Relaxed point defects in NaCu2Ta4O12 (Pmmn)

Each is one defect in a periodic cell, named by the atoms that it adds and removes. Nearby atoms may have rearranged, and its site needn't be the most stable one. Unless it was free, the lattice is the bulk crystal's, which may come from another functional.

One O vacancy (Cu8Na4O47Ta16, net moment 2 μB), relaxed in r2SCAN:
75
Lattice="7.5753 -7.5504 0 0 7.5504 7.6157 -15.1507 15.1009 15.2314" pbc="T T T"
O 0.5 -0.414 1.898
O 5.672 -4.144 3.323
O 0.393 1.868 3.5
Ta 7.565 -3.794 3.784
O 4.202 -1.892 4.119
O 1.894 -0.349 4.315
Cu -1.873 1.885 5.68
O -3.321 3.35 5.708
O -0.465 3.366 5.703
O 4.235 0.379 5.774
Na -1.849 5.548 5.824
Cu 1.894 -1.553 5.851
O 0.39 5.646 7.09
O -4.139 5.668 7.115
O 1.894 3.289 7.337
Ta 0.014 3.754 7.605
Ta 3.774 3.754 7.605
Ta -3.514 7.445 7.692
O -1.882 4.127 7.869
O -1.802 6.962 7.974
O -0.261 1.813 8.107
O 4.049 1.813 8.107
Na 1.894 1.892 9.39
Cu -1.804 1.926 9.542
Cu 5.592 1.926 9.542
O 0.478 4.171 9.509
O 3.31 4.171 9.509
O -7.045 7.154 9.466
O -4.318 7.154 9.466
Cu 1.894 5.636 9.553
O -1.884 3.406 10.939
O -1.896 7.915 10.935
O -7.164 9.428 11.122
O -4.199 9.428 11.122
Ta 0.028 3.78 11.427
Ta 3.759 3.78 11.427
Ta -7.566 7.548 11.44
Ta -3.797 7.548 11.44
Ta -0.014 7.538 11.42
O -3.395 5.663 11.688
O -0.414 5.658 11.734
O -5.681 7.175 11.918
O -5.681 11.72 11.928
O -3.296 7.928 13.342
O -10.898 10.916 13.319
O -8.042 10.9 13.324
O -0.447 7.93 13.39
Na -9.514 13.098 13.44
O -11.753 13.196 14.705
O -7.224 13.218 14.731
O -5.681 8.037 14.911
O -5.681 10.89 14.955
Ta -7.488 7.537 15.217
Ta -3.875 7.537 15.217
Ta -7.575 11.272 15.219
Ta -3.788 11.272 15.219
Ta -7.849 14.996 15.307
O -9.481 11.677 15.485
O -9.561 14.513 15.59
O -7.95 9.39 15.749
O -3.413 9.39 15.749
Na -5.681 9.463 17.011
O -7.104 11.716 17.111
O -4.259 11.716 17.111
Cu -5.681 13.18 17.127
O -11.863 14.687 17.129
O -9.467 15.466 18.55
O -11.756 16.969 18.732
Ta -3.778 11.307 19.015
Ta -11.349 15.089 19.036
O -7.968 13.214 19.303
O -13.257 19.219 19.486
Cu -9.49 16.986 20.911
Cu -13.257 20.662 20.885
O -8.067 15.478 20.958
